Relaxed structures: Pm-3n Mo3Ga(110) on Pm-3m ScRh3(110)

2 cells of Mo3Ga(110) on 3 of ScRh3(110), with [1-10] along [1-11]; the film is strained by −3.4% and −3.4% in the plane and +2.9% along its normal. The learned potential PET-MAD placed the film on the substrate, for up to three pairs of terminations. DFT then relaxed up to 6 Å on each side of the interface, with the rest of the substrate held and the rest of the film rigid, and the same atoms of each slab alone.

The interface (16 Ga, 48 Mo, 45 Rh and 15 Sc atoms), relaxed in r2SCAN+rVV10:
124
Lattice="3.8909 5.5025 0 -7.7817 5.5025 0 0 0 40.32" pbc="T T F"
Sc -3.885 2.753 6.729
Sc 0.005 2.753 6.729
Sc -3.885 8.255 6.729
Rh -7.777 5.499 6.761
Rh -3.886 5.499 6.761
Rh 0.005 5.499 6.761
Rh -5.834 4.136 7.997
Rh -1.943 4.136 7.997
Rh 1.948 4.136 7.997
Rh -5.834 6.864 7.996
Rh -1.943 6.864 7.996
Rh 1.948 6.864 7.996
Rh -3.888 2.75 9.348
Rh 0.002 2.75 9.348
Rh -3.888 8.252 9.348
Sc 0 0.001 9.415
Sc -3.891 5.504 9.415
Sc 0 5.504 9.415
Rh -1.945 1.377 10.751
Rh -1.946 4.119 10.75
Rh 1.945 4.119 10.75
Rh -5.836 6.88 10.751
Rh -1.945 6.88 10.751
Rh -1.946 9.622 10.75
Rh 0 0 12.123
Sc -3.891 2.751 12.123
Sc 0 2.751 12.123
Rh -3.891 5.503 12.123
Rh 0 5.503 12.123
Sc -3.891 8.254 12.123
Rh -1.945 1.376 13.499
Rh -5.836 4.127 13.499
Rh -1.945 4.127 13.499
Rh 1.945 4.127 13.499
Rh -5.836 6.878 13.499
Rh -1.945 6.878 13.499
Rh 0.007 2.757 14.834
Rh -3.897 8.249 14.832
Sc 0.001 0.002 14.924
Sc -3.882 5.5 14.869
Sc -0.01 5.503 14.867
Rh -0.003 8.254 14.876
Rh -5.814 4.118 16.238
Rh 1.922 6.893 16.232
Rh -1.962 4.122 16.254
Rh 1.942 4.158 16.261
Rh -5.828 6.852 16.266
Rh -1.931 6.877 16.253
Sc 0.027 2.758 17.413
Sc -3.905 8.256 17.41
Rh -0.015 0.011 17.723
Rh -3.844 5.499 17.658
Rh -0.047 5.509 17.653
Sc -0.008 8.253 17.696
Rh -5.913 4.205 18.998
Rh 1.968 6.831 18.998
Rh -1.866 4.082 19.127
Rh 1.954 4.208 19.136
Rh -5.828 6.794 19.128
Rh -2.019 6.909 19.151
Mo -3.79 5.33 20.203
Mo -0.084 5.625 20.2
Mo 0.195 2.656 20.315
Mo -4.084 8.306 20.317
Mo -3.805 2.701 21.131
Mo -7.688 5.457 21.105
Mo 2.025 6.811 21.503
Mo -1.904 9.516 21.497
Mo -1.413 4.12 21.984
Mo 1.494 4.073 22.014
Mo -5.295 6.829 22.022
Mo -2.397 6.778 21.983
Ga 0.096 2.037 23.034
Ga -3.804 4.774 23.016
Ga -0.002 6.121 23.012
Ga -3.897 8.862 23.035
Mo -2.375 2.713 23.896
Mo 2.475 5.436 23.911
Mo -6.274 5.45 23.903
Mo -1.422 8.174 23.9
Mo 0.048 4.075 24.802
Mo -1.898 5.441 24.812
Mo -3.843 6.813 24.802
Mo -5.79 8.192 24.815
Mo -0.444 1.317 25.691
Mo -4.336 4.066 25.683
Mo 0.54 6.819 25.68
Mo -3.352 9.567 25.688
Ga -1.899 3.38 26.598
Ga 1.993 4.754 26.598
Ga -5.79 6.131 26.598
Ga -1.898 7.505 26.598
Mo 0.532 2.69 27.504
Mo -3.359 5.441 27.504
Mo -0.438 5.444 27.501
Mo -4.329 8.196 27.501
Mo 1.993 6.817 28.394
Mo 0.049 8.193 28.392
Mo -1.898 9.568 28.394
Mo -3.842 10.944 28.392
Mo -1.412 4.065 29.277
Mo 1.509 4.069 29.277
Mo -5.303 6.816 29.277
Mo -2.382 6.82 29.277
Ga 0.048 2.001 30.159
Ga -3.843 4.752 30.159
Ga 0.05 6.132 30.158
Ga -3.841 8.883 30.158
Mo -2.414 2.649 31.089
Mo -6.304 5.4 31.089
Mo 2.51 5.486 31.09
Mo -1.38 8.237 31.09
Mo 0.052 4.066 31.891
Mo -1.895 5.441 31.892
Mo -3.839 6.817 31.891
Mo -5.786 8.192 31.892
Mo -0.382 1.39 32.84
Mo -4.272 4.141 32.84
Mo 0.484 6.743 32.842
Mo -3.407 9.494 32.842
Ga -1.892 3.376 33.674
Ga 1.999 4.752 33.675
Ga -5.783 6.127 33.674
Ga -1.892 7.503 33.675

The strained slab of Pm-3n Mo3Ga(110) alone (16 Ga and 48 Mo atoms), relaxed in r2SCAN+rVV10:
64
Lattice="3.8909 5.5025 0 -7.7817 5.5025 0 0 0 26.88" pbc="T T F"
Mo 0.475 2.633 6.77
Mo -3.416 5.384 6.77
Mo -0.405 5.513 6.77
Mo -4.296 8.264 6.77
Mo 1.981 6.824 7.718
Mo 0.035 8.199 7.72
Mo -1.911 9.575 7.718
Mo -3.856 10.95 7.72
Mo -1.42 4.078 8.359
Mo 1.491 4.068 8.359
Mo -5.311 6.829 8.359
Mo -2.4 6.819 8.359
Ga 0.052 2.033 9.415
Ga -3.839 4.784 9.415
Ga 0.018 6.112 9.416
Ga -3.873 8.863 9.416
Mo -2.385 2.713 10.285
Mo 2.455 5.432 10.286
Mo -6.276 5.464 10.285
Mo -1.435 8.183 10.286
Mo 0.035 4.072 11.187
Mo -1.911 5.448 11.187
Mo -3.856 6.823 11.186
Mo -5.802 8.199 11.187
Mo -0.455 1.316 12.059
Mo -4.346 4.067 12.059
Mo 0.525 6.829 12.059
Mo -3.365 9.58 12.059
Ga -1.911 3.385 12.973
Ga 1.98 4.76 12.973
Ga -5.802 6.136 12.973
Ga -1.91 7.511 12.973
Mo 0.519 2.695 13.878
Mo -3.371 5.447 13.878
Mo -0.45 5.45 13.876
Mo -4.341 8.201 13.876
Mo 1.981 6.822 14.768
Mo 0.036 8.198 14.766
Mo -1.91 9.573 14.768
Mo -3.855 10.95 14.766
Mo -1.425 4.07 15.651
Mo 1.496 4.074 15.651
Mo -5.316 6.822 15.651
Mo -2.394 6.826 15.651
Ga 0.035 2.007 16.533
Ga -3.856 4.758 16.533
Ga 0.038 6.138 16.532
Ga -3.853 8.889 16.532
Mo -2.426 2.654 17.463
Mo -6.317 5.406 17.463
Mo 2.498 5.491 17.464
Mo -1.393 8.242 17.464
Mo 0.039 4.071 18.265
Mo -1.908 5.447 18.266
Mo -3.852 6.822 18.265
Mo -5.799 8.198 18.266
Mo -0.394 1.396 19.214
Mo -4.285 4.147 19.214
Mo 0.471 6.748 19.216
Mo -3.42 9.499 19.216
Ga -1.905 3.381 20.048
Ga 1.986 4.758 20.049
Ga -5.796 6.133 20.048
Ga -1.905 7.509 20.049

The interface (16 Ga, 48 Mo, 45 Rh and 15 Sc atoms), relaxed in r2SCAN+rVV10:
124
Lattice="3.8909 5.5025 0 -7.7817 5.5025 0 0 0 40.32" pbc="T T F"
Sc -3.885 2.753 6.791
Sc 0.005 2.753 6.791
Rh -7.777 5.499 6.824
Rh -3.886 5.499 6.824
Rh 0.005 5.499 6.824
Sc -3.885 8.255 6.791
Rh -5.834 4.136 8.059
Rh -1.943 4.136 8.059
Rh 1.948 4.136 8.059
Rh -5.834 6.864 8.059
Rh -1.943 6.864 8.059
Rh 1.948 6.864 8.059
Rh -3.888 2.75 9.411
Rh 0.002 2.75 9.411
Rh -3.888 8.252 9.411
Sc 0 0.001 9.478
Sc -3.891 5.504 9.478
Sc 0 5.504 9.478
Rh -1.945 1.377 10.813
Rh -1.946 4.119 10.813
Rh 1.945 4.119 10.813
Rh -5.836 6.88 10.813
Rh -1.945 6.88 10.813
Rh -1.946 9.622 10.813
Rh 0 0 12.186
Sc -3.891 2.751 12.186
Sc 0 2.751 12.186
Rh -3.891 5.503 12.186
Rh 0 5.503 12.186
Sc -3.891 8.254 12.186
Rh -1.945 1.376 13.561
Rh -5.836 4.127 13.561
Rh -1.945 4.127 13.561
Rh 1.945 4.127 13.561
Rh -5.836 6.878 13.561
Rh -1.945 6.878 13.561
Sc 0.029 5.502 14.927
Sc 3.862 5.504 14.927
Rh -3.875 8.248 14.889
Rh -0.017 8.259 14.889
Rh 0 2.751 14.954
Sc -3.891 5.503 14.999
Rh -1.943 1.393 16.344
Rh -1.923 4.095 16.259
Rh 1.942 4.109 16.343
Rh -5.868 4.18 16.33
Rh -1.914 6.825 16.33
Rh -5.859 6.91 16.259
Sc -3.944 2.805 17.486
Sc -3.838 8.201 17.486
Rh -0.039 0.064 17.614
Rh 0.038 5.438 17.614
Rh -3.89 5.503 17.792
Sc 0 2.751 17.851
Rh -1.964 4.184 18.926
Rh -5.818 6.819 18.925
Rh 2.348 4.159 19.292
Rh 1.542 6.844 19.293
Rh -1.556 6.917 19.308
Rh -2.336 9.589 19.309
Ga -0.081 0.601 20.146
Ga 0.08 4.9 20.146
Ga -3.95 3.371 20.223
Ga -3.833 7.632 20.223
Mo 1.435 2.736 21.149
Mo -1.436 2.765 21.149
Mo -5.368 5.509 21.184
Mo -2.415 5.495 21.184
Mo 1.945 5.502 22.078
Mo 0.002 6.867 22.087
Mo -1.946 8.253 22.072
Mo -3.894 9.638 22.087
Mo 0.486 1.365 22.908
Mo -3.401 4.123 22.913
Mo -0.487 4.136 22.908
Mo -4.382 6.88 22.914
Ga -1.936 2.071 23.837
Ga 1.935 3.43 23.837
Ga -5.83 4.815 23.848
Ga -1.953 6.188 23.849
Mo 0.485 5.495 24.739
Mo 3.405 5.509 24.739
Mo -3.412 8.248 24.741
Mo -0.48 8.258 24.741
Mo 0 2.751 25.624
Mo -1.945 4.125 25.626
Mo -3.891 5.502 25.627
Mo -5.838 6.878 25.626
Mo 2.431 4.123 26.516
Mo -1.46 6.874 26.516
Mo 1.459 6.881 26.517
Mo -2.432 9.632 26.517
Ga -0.001 0.687 27.42
Ga -3.892 3.439 27.42
Ga 0 4.813 27.42
Ga -3.891 7.564 27.42
Mo -1.461 2.749 28.326
Mo 1.46 2.752 28.323
Mo -5.352 5.5 28.326
Mo -2.431 5.503 28.323
Mo 1.946 5.501 29.199
Mo 0 6.876 29.2
Mo -1.945 8.253 29.199
Mo -3.891 9.628 29.2
Mo 0.48 1.366 30.086
Mo -3.411 4.117 30.086
Mo -0.48 4.135 30.085
Mo -4.371 6.886 30.085
Ga -1.954 2.049 30.955
Ga 1.955 3.452 30.951
Ga -5.845 4.8 30.955
Ga -1.936 6.203 30.951
Mo 0.491 5.51 32.002
Mo 3.399 5.494 32.004
Mo -0.492 8.245 32.004
Mo -3.399 8.261 32.002
Mo 0.003 2.754 32.658
Mo -1.947 4.126 32.653
Mo -3.888 5.505 32.658
Mo -5.838 6.878 32.653
Mo 2.383 4.05 33.57
Mo -1.508 6.801 33.57
Mo 1.515 6.935 33.568
Mo -2.376 9.686 33.568

The strained slab of Pm-3n Mo3Ga(110) alone (16 Ga and 48 Mo atoms), relaxed in r2SCAN+rVV10:
64
Lattice="3.8909 5.5025 0 -7.7817 5.5025 0 0 0 26.88" pbc="T T F"
Ga 0.007 0.697 6.82
Ga -3.884 3.449 6.82
Ga -0.008 4.803 6.819
Ga -3.898 7.554 6.819
Mo -1.489 2.708 7.608
Mo 1.489 2.793 7.608
Mo -5.38 5.46 7.608
Mo -2.402 5.544 7.608
Mo 1.945 5.502 8.57
Mo 0 6.877 8.57
Mo -1.946 8.253 8.57
Mo -3.891 9.628 8.57
Mo 0.516 1.418 9.388
Mo -0.517 4.083 9.388
Mo -3.375 4.169 9.388
Mo -4.408 6.834 9.388
Ga -1.946 2.062 10.329
Ga 1.946 3.438 10.329
Ga -5.837 4.813 10.329
Ga -1.945 6.19 10.329
Mo 0.479 5.491 11.227
Mo 3.412 5.512 11.227
Mo -3.412 8.242 11.227
Mo -0.479 8.264 11.227
Mo -0.001 2.75 12.11
Mo -1.946 4.126 12.11
Mo -3.891 5.502 12.11
Mo -5.837 6.877 12.11
Mo 2.431 4.123 12.996
Mo -1.46 6.874 12.996
Mo 1.459 6.881 12.997
Mo -2.432 9.632 12.997
Ga -0.001 0.687 13.901
Ga -3.892 3.439 13.901
Ga 0 4.813 13.901
Ga -3.891 7.564 13.901
Mo -1.461 2.749 14.807
Mo 1.46 2.752 14.804
Mo -5.352 5.5 14.807
Mo -2.431 5.503 14.804
Mo 1.946 5.501 15.68
Mo 0 6.876 15.68
Mo -1.945 8.253 15.68
Mo -3.891 9.628 15.68
Mo 0.48 1.366 16.566
Mo -3.411 4.117 16.566
Mo -0.48 4.135 16.566
Mo -4.371 6.886 16.566
Ga -1.954 2.049 17.435
Ga 1.955 3.452 17.432
Ga -5.845 4.8 17.435
Ga -1.936 6.203 17.432
Mo 0.491 5.51 18.482
Mo 3.399 5.494 18.485
Mo -0.492 8.245 18.485
Mo -3.399 8.261 18.482
Mo 0.003 2.754 19.139
Mo -1.947 4.126 19.133
Mo -3.888 5.505 19.139
Mo -5.838 6.878 19.133
Mo 1.515 6.935 20.049
Mo -2.376 9.686 20.049
Mo 2.383 4.05 20.05
Mo -1.508 6.801 20.05

The interface (16 Ga, 48 Mo, 45 Rh and 15 Sc atoms), relaxed in r2SCAN+rVV10:
124
Lattice="3.8909 5.5025 0 -7.7817 5.5025 0 0 0 40.32" pbc="T T F"
Rh -1.946 1.411 6.709
Rh -1.944 4.089 6.71
Rh 1.947 4.089 6.71
Rh -5.837 6.914 6.709
Rh -1.946 6.914 6.709
Rh -1.944 9.591 6.71
Sc 0.003 0.005 7.945
Rh -3.89 2.753 7.903
Rh 0.001 2.753 7.903
Sc -3.888 5.507 7.945
Sc 0.003 5.507 7.945
Rh -3.89 8.255 7.903
Rh -5.835 4.144 9.323
Rh -1.944 4.144 9.323
Rh 1.946 4.144 9.323
Rh -5.835 6.864 9.322
Rh -1.944 6.864 9.322
Rh 1.947 6.864 9.322
Rh 0.001 0.002 10.7
Sc -3.889 2.757 10.682
Sc 0.001 2.757 10.682
Rh -3.89 5.505 10.7
Rh 0.001 5.505 10.7
Sc -3.889 8.259 10.682
Rh -1.945 1.376 12.06
Rh -5.836 4.127 12.06
Rh -1.945 4.127 12.06
Rh 1.945 4.127 12.06
Rh -5.836 6.878 12.06
Rh -1.945 6.878 12.06
Sc 0 0 13.436
Rh -3.891 2.751 13.436
Rh 0 2.751 13.436
Sc -3.891 5.503 13.436
Sc 0 5.503 13.436
Rh -3.891 8.254 13.436
Rh -1.953 1.388 14.803
Rh -1.947 4.103 14.815
Rh 1.954 4.112 14.803
Rh -5.835 6.9 14.816
Rh -1.939 6.896 14.8
Rh -1.951 9.612 14.801
Rh -3.89 5.502 16.107
Rh 0.01 5.508 16.139
Rh 3.88 5.495 16.143
Sc -0.002 2.751 16.19
Sc -3.871 8.242 16.247
Sc -0.019 8.263 16.251
Rh -1.935 4.09 17.541
Rh -5.855 6.919 17.539
Rh 2.006 4.122 17.616
Rh 1.883 6.881 17.619
Rh -1.867 6.9 17.662
Rh -2.022 9.604 17.659
Sc -3.898 5.513 18.621
Sc 0.018 0.14 18.784
Sc -0.013 5.355 18.77
Rh -0.007 2.75 18.998
Rh -3.969 8.056 19.238
Rh -3.788 2.979 19.266
Mo 2.128 3.998 20.345
Mo -1.761 6.846 20.341
Mo -2.114 9.595 20.33
Mo 1.745 6.956 20.351
Mo -1.909 4.143 21.241
Mo -5.844 6.8 21.237
Mo 0.004 2.706 21.45
Mo -3.882 5.461 21.399
Mo 3.398 5.43 22.034
Mo 0.504 5.507 22.04
Mo -3.414 8.237 22.05
Mo -0.465 8.199 22.054
Ga -5.862 4.754 23.044
Ga -1.911 6.183 23.049
Ga -1.956 2.018 23.071
Ga 1.966 3.416 23.066
Mo 0.485 1.316 23.939
Mo -3.399 4.093 23.934
Mo -0.472 4.116 23.94
Mo -4.372 6.846 23.934
Mo 1.952 5.467 24.833
Mo 0.006 6.846 24.844
Mo -1.938 8.22 24.828
Mo -3.885 9.591 24.843
Mo -1.447 2.72 25.717
Mo 1.459 2.713 25.717
Mo -5.343 5.462 25.712
Mo -2.427 5.473 25.714
Ga 0.007 0.652 26.626
Ga -3.884 3.403 26.626
Ga 0.006 4.78 26.626
Ga -3.885 7.532 26.626
Mo 2.437 4.091 27.532
Mo -1.454 6.842 27.532
Mo 1.467 6.845 27.529
Mo -2.424 9.597 27.529
Mo 0.007 2.715 28.422
Mo -1.938 4.091 28.42
Mo -3.884 5.466 28.422
Mo -5.828 6.842 28.42
Mo 0.492 5.466 29.305
Mo 3.413 5.47 29.305
Mo -3.398 8.217 29.305
Mo -0.477 8.221 29.305
Ga -1.936 2.03 30.186
Ga 1.952 3.402 30.186
Ga -5.827 4.782 30.186
Ga -1.939 6.153 30.186
Mo 0.524 1.384 31.117
Mo -0.509 4.05 31.116
Mo -3.367 4.135 31.117
Mo -4.4 6.801 31.116
Mo 1.956 5.466 31.918
Mo 0.009 6.842 31.919
Mo -1.935 8.218 31.918
Mo -3.882 9.593 31.919
Mo -1.503 2.641 32.87
Mo 1.523 2.791 32.867
Mo -5.394 5.392 32.87
Mo -2.368 5.542 32.867
Ga 0.012 0.65 33.703
Ga -3.879 3.402 33.703
Ga 0.012 4.777 33.702
Ga -3.879 7.528 33.702
